Relaxed structures from a DFT study of Rh(CH3)(CO)2 adsorbed on Rh(111)

They can include metastable forms and reference structures, such as a clean host or a free molecule. Learned potentials proposed many of the starting structures, and made any amorphous part.

A slab (C3H3O2Rh65), relaxed in rev-vdW-DF2 with the first 32 atoms held:
73
Lattice="10.7803 0 0 -5.3901 9.336 0 0 0 25" pbc="T T F"
Rh 0 1.556 6
Rh 2.695 1.556 6
Rh 5.39 1.556 6
Rh 8.085 1.556 6
Rh -1.347 3.89 6
Rh 1.347 3.89 6
Rh 4.043 3.89 6
Rh 6.738 3.89 6
Rh -2.695 6.224 6
Rh 0 6.224 6
Rh 2.695 6.224 6
Rh 5.39 6.224 6
Rh -4.043 8.558 6
Rh -1.348 8.558 6
Rh 1.348 8.558 6
Rh 4.043 8.558 6
Rh 1.347 0.778 8.2
Rh 4.043 0.778 8.2
Rh 6.738 0.778 8.2
Rh 9.433 0.778 8.2
Rh 0 3.112 8.2
Rh 2.695 3.112 8.2
Rh 5.39 3.112 8.2
Rh 8.085 3.112 8.2
Rh -1.347 5.446 8.2
Rh 1.347 5.446 8.2
Rh 4.043 5.446 8.2
Rh 6.738 5.446 8.2
Rh -2.695 7.78 8.2
Rh 0 7.78 8.2
Rh 2.695 7.78 8.2
Rh 5.39 7.78 8.2
Rh 2.689 0.001 10.366
Rh 5.388 0.001 10.365
Rh 8.078 0.021 10.399
Rh 10.77 0.002 10.357
Rh -1.341 2.325 10.356
Rh 1.329 2.341 10.37
Rh 4.038 2.336 10.365
Rh 6.742 2.328 10.38
Rh -2.692 4.665 10.362
Rh -0.006 4.67 10.372
Rh 2.685 4.672 10.356
Rh 5.396 4.66 10.371
Rh -1.35 6.997 10.367
Rh 1.342 7.004 10.368
Rh 4.029 7.007 10.363
Rh 6.735 7.004 10.359
Rh 0.014 1.516 12.548
Rh 2.683 1.558 12.531
Rh 5.35 1.556 12.528
Rh -1.39 3.891 12.526
Rh 4.024 3.894 12.535
Rh 6.706 3.907 12.54
Rh 2.715 6.237 12.526
Rh 5.376 6.226 12.526
Rh -2.749 6.256 12.523
Rh 1.312 8.538 12.536
Rh 4.045 8.537 12.527
Rh -4.055 8.563 12.531
Rh -1.359 8.555 12.532
Rh 1.376 3.87 12.616
Rh -0.019 6.246 12.637
Rh 8.048 1.524 12.703
C 0.002 4.668 13.887
C 8.015 1.211 14.684
Rh 9.132 2.798 14.75
O -0.192 4.43 15.087
O 7.557 0.443 15.457
H 6.739 3.518 15.732
H -2.774 4.81 15.909
C 7.789 3.734 15.96
H 8.075 3.311 16.941

A slab (C3H3O2Rh65), relaxed in rev-vdW-DF2 with the first 32 atoms held:
73
Lattice="10.7803 0 0 -5.3901 9.336 0 0 0 25" pbc="T T F"
Rh 0 1.556 6
Rh 2.695 1.556 6
Rh 5.39 1.556 6
Rh 8.085 1.556 6
Rh -1.347 3.89 6
Rh 1.347 3.89 6
Rh 4.043 3.89 6
Rh 6.738 3.89 6
Rh -2.695 6.224 6
Rh 0 6.224 6
Rh 2.695 6.224 6
Rh 5.39 6.224 6
Rh -4.043 8.558 6
Rh -1.348 8.558 6
Rh 1.348 8.558 6
Rh 4.043 8.558 6
Rh 1.347 0.778 8.2
Rh 4.043 0.778 8.2
Rh 6.738 0.778 8.2
Rh 9.433 0.778 8.2
Rh 0 3.112 8.2
Rh 2.695 3.112 8.2
Rh 5.39 3.112 8.2
Rh 8.085 3.112 8.2
Rh -1.347 5.446 8.2
Rh 1.347 5.446 8.2
Rh 4.043 5.446 8.2
Rh 6.738 5.446 8.2
Rh -2.695 7.78 8.2
Rh 0 7.78 8.2
Rh 2.695 7.78 8.2
Rh 5.39 7.78 8.2
Rh -0.001 0.021 10.401
Rh 2.689 0.001 10.364
Rh 5.385 0.002 10.362
Rh 8.087 0.002 10.36
Rh 1.334 2.327 10.377
Rh 4.037 2.336 10.367
Rh 6.749 2.341 10.374
Rh 9.416 2.327 10.352
Rh -0.011 4.666 10.364
Rh 2.682 4.662 10.374
Rh 5.393 4.672 10.356
Rh 8.082 4.669 10.368
Rh -1.355 6.996 10.371
Rh 1.34 7.004 10.36
Rh 4.046 7.007 10.363
Rh 6.734 7.004 10.369
Rh 2.716 1.554 12.528
Rh 5.383 1.558 12.532
Rh -1.315 3.886 12.531
Rh 1.363 3.905 12.539
Rh 4.045 3.89 12.534
Rh 0.031 6.249 12.525
Rh 2.69 6.225 12.528
Rh 5.35 6.238 12.526
Rh -4.023 8.529 12.54
Rh 4.024 8.541 12.527
Rh -1.349 8.557 12.533
Rh 1.34 8.562 12.527
Rh 8.057 1.517 12.55
Rh 6.695 3.877 12.613
Rh -2.697 6.243 12.632
Rh 0.026 1.518 12.703
C 8.076 4.665 13.887
C 0.059 1.205 14.686
Rh -1.064 2.787 14.752
O -2.516 4.424 15.086
O 0.523 0.439 15.457
H 1.331 3.514 15.724
H 0.064 4.806 15.902
C 0.281 3.731 15.952
H 0.001 3.308 16.936

A slab (C3H3O2Rh65), relaxed in rev-vdW-DF2 with the first 32 atoms held:
73
Lattice="10.7803 0 0 -5.3901 9.336 0 0 0 25" pbc="T T F"
Rh 0 1.556 6
Rh 2.695 1.556 6
Rh 5.39 1.556 6
Rh 8.085 1.556 6
Rh -1.347 3.89 6
Rh 1.347 3.89 6
Rh 4.043 3.89 6
Rh 6.738 3.89 6
Rh -2.695 6.224 6
Rh 0 6.224 6
Rh 2.695 6.224 6
Rh 5.39 6.224 6
Rh -4.043 8.558 6
Rh -1.348 8.558 6
Rh 1.348 8.558 6
Rh 4.043 8.558 6
Rh 1.347 0.778 8.2
Rh 4.043 0.778 8.2
Rh 6.738 0.778 8.2
Rh 9.433 0.778 8.2
Rh 0 3.112 8.2
Rh 2.695 3.112 8.2
Rh 5.39 3.112 8.2
Rh 8.085 3.112 8.2
Rh -1.347 5.446 8.2
Rh 1.347 5.446 8.2
Rh 4.043 5.446 8.2
Rh 6.738 5.446 8.2
Rh -2.695 7.78 8.2
Rh 0 7.78 8.2
Rh 2.695 7.78 8.2
Rh 5.39 7.78 8.2
Rh 5.384 0.003 10.372
Rh 8.075 0.005 10.356
Rh 1.345 2.336 10.359
Rh 4.04 2.329 10.367
Rh 6.733 2.337 10.368
Rh 9.42 2.339 10.363
Rh -2.703 4.689 10.399
Rh -0.01 4.671 10.357
Rh 2.689 4.67 10.366
Rh 5.389 4.669 10.366
Rh -4.038 6.996 10.38
Rh -1.341 6.993 10.356
Rh 1.329 7.01 10.37
Rh 4.038 7.004 10.365
Rh -5.385 9.328 10.371
Rh -2.691 9.334 10.362
Rh -0.014 1.558 12.526
Rh 2.642 1.587 12.524
Rh 8.105 1.57 12.526
Rh -1.344 3.869 12.527
Rh 1.336 3.895 12.531
Rh 4.032 3.887 12.532
Rh 6.702 3.87 12.536
Rh 0.014 6.184 12.548
Rh 2.683 6.226 12.531
Rh 5.35 6.224 12.528
Rh -4.074 8.575 12.54
Rh -1.39 8.56 12.526
Rh 4.025 8.562 12.535
Rh 5.371 1.579 12.637
Rh 1.377 8.538 12.616
Rh -2.731 6.193 12.703
C 5.392 0 13.887
C -2.763 5.878 14.684
Rh -1.647 7.466 14.75
O -0.191 9.099 15.087
O 7.559 5.11 15.456
H -4.038 8.191 15.73
H 2.627 0.136 15.927
C -2.987 8.397 15.965
H -2.709 7.962 16.943

A slab (C3H3O2Rh65), relaxed in rev-vdW-DF2 with the first 32 atoms held:
73
Lattice="10.7803 0 0 -5.3901 9.336 0 0 0 25" pbc="T T F"
Rh 0 1.556 6
Rh 2.695 1.556 6
Rh 5.39 1.556 6
Rh 8.085 1.556 6
Rh -1.347 3.89 6
Rh 1.347 3.89 6
Rh 4.043 3.89 6
Rh 6.738 3.89 6
Rh -2.695 6.224 6
Rh 0 6.224 6
Rh 2.695 6.224 6
Rh 5.39 6.224 6
Rh -4.043 8.558 6
Rh -1.348 8.558 6
Rh 1.348 8.558 6
Rh 4.043 8.558 6
Rh 1.347 0.778 8.2
Rh 4.043 0.778 8.2
Rh 6.738 0.778 8.2
Rh 9.433 0.778 8.2
Rh 0 3.112 8.2
Rh 2.695 3.112 8.2
Rh 5.39 3.112 8.2
Rh 8.085 3.112 8.2
Rh -1.347 5.446 8.2
Rh 1.347 5.446 8.2
Rh 4.043 5.446 8.2
Rh 6.738 5.446 8.2
Rh -2.695 7.78 8.2
Rh 0 7.78 8.2
Rh 2.695 7.78 8.2
Rh 5.39 7.78 8.2
Rh 5.376 9.332 10.347
Rh 5.384 0.001 10.367
Rh 8.101 0.001 10.38
Rh 1.334 2.332 10.37
Rh 4.034 2.331 10.367
Rh 6.739 2.336 10.354
Rh 9.422 2.34 10.354
Rh -0.007 4.662 10.372
Rh 2.687 4.672 10.36
Rh 5.391 4.674 10.363
Rh 8.079 4.671 10.367
Rh -4.042 7.016 10.39
Rh -1.353 7.003 10.363
Rh 1.343 7.004 10.362
Rh 4.043 7.014 10.375
Rh -2.713 9.328 10.388
Rh 0.027 1.554 12.527
Rh 2.699 1.57 12.545
Rh 5.388 1.556 12.533
Rh 1.38 3.911 12.53
Rh 4.036 3.886 12.528
Rh 6.697 3.9 12.524
Rh -2.673 6.194 12.538
Rh 0.001 6.222 12.532
Rh 2.685 6.227 12.524
Rh 5.378 6.198 12.523
Rh -1.322 8.556 12.53
Rh 1.343 8.558 12.528
Rh 8.041 1.55 12.602
Rh -1.35 3.911 12.632
Rh 4.052 8.533 12.572
Rh -4.009 8.516 12.707
C 9.427 2.341 13.884
Rh 0.141 0.33 14.749
C -3.89 8.271 14.687
O 9.576 2.076 15.083
H 4.17 7.391 15.348
O -3.311 7.608 15.477
H 3.145 8.886 15.521
C 4.149 8.453 15.619
H 4.557 8.609 16.641

A slab (C3H3O2Rh65), relaxed in rev-vdW-DF2 with the first 32 atoms held:
73
Lattice="10.7803 0 0 -5.3901 9.336 0 0 0 25" pbc="T T F"
Rh 0 1.556 6
Rh 2.695 1.556 6
Rh 5.39 1.556 6
Rh 8.085 1.556 6
Rh -1.347 3.89 6
Rh 1.347 3.89 6
Rh 4.043 3.89 6
Rh 6.738 3.89 6
Rh -2.695 6.224 6
Rh 0 6.224 6
Rh 2.695 6.224 6
Rh 5.39 6.224 6
Rh -4.043 8.558 6
Rh -1.348 8.558 6
Rh 1.348 8.558 6
Rh 4.043 8.558 6
Rh 1.347 0.778 8.2
Rh 4.043 0.778 8.2
Rh 6.738 0.778 8.2
Rh 9.433 0.778 8.2
Rh 0 3.112 8.2
Rh 2.695 3.112 8.2
Rh 5.39 3.112 8.2
Rh 8.085 3.112 8.2
Rh -1.347 5.446 8.2
Rh 1.347 5.446 8.2
Rh 4.043 5.446 8.2
Rh 6.738 5.446 8.2
Rh -2.695 7.78 8.2
Rh 0 7.78 8.2
Rh 2.695 7.78 8.2
Rh 5.39 7.78 8.2
Rh 2.683 0.009 10.363
Rh 5.39 0.007 10.364
Rh 8.087 0.017 10.374
Rh 10.768 0.016 10.379
Rh 1.328 2.333 10.384
Rh 4.037 2.341 10.365
Rh 6.754 2.331 10.394
Rh 9.429 2.331 10.39
Rh -0.009 4.665 10.364
Rh 2.686 4.675 10.361
Rh 5.388 4.675 10.363
Rh 8.085 4.666 10.363
Rh -4.05 7.017 10.365
Rh -1.354 7.009 10.362
Rh 1.343 7.018 10.364
Rh 4.037 7.025 10.37
Rh 2.708 1.567 12.528
Rh 5.348 1.568 12.529
Rh -1.359 3.937 12.527
Rh 1.346 3.921 12.523
Rh 4.03 3.908 12.527
Rh 6.709 3.935 12.531
Rh -2.704 6.236 12.526
Rh -0.009 6.237 12.526
Rh 2.688 6.232 12.524
Rh 5.377 6.238 12.526
Rh 4.036 8.53 12.529
Rh -4.027 8.551 12.539
Rh -1.358 8.563 12.528
Rh 1.316 8.555 12.531
Rh 0.041 1.587 12.705
Rh 8.01 1.594 12.692
C 0.184 1.711 14.643
C 7.899 1.802 14.632
Rh 9.355 0.428 14.713
O 7.395 2.381 15.527
O 0.751 2.155 15.576
H 1.862 8.429 15.749
H 3.411 7.503 15.892
C 2.94 8.496 15.948
H 3.119 8.979 16.926
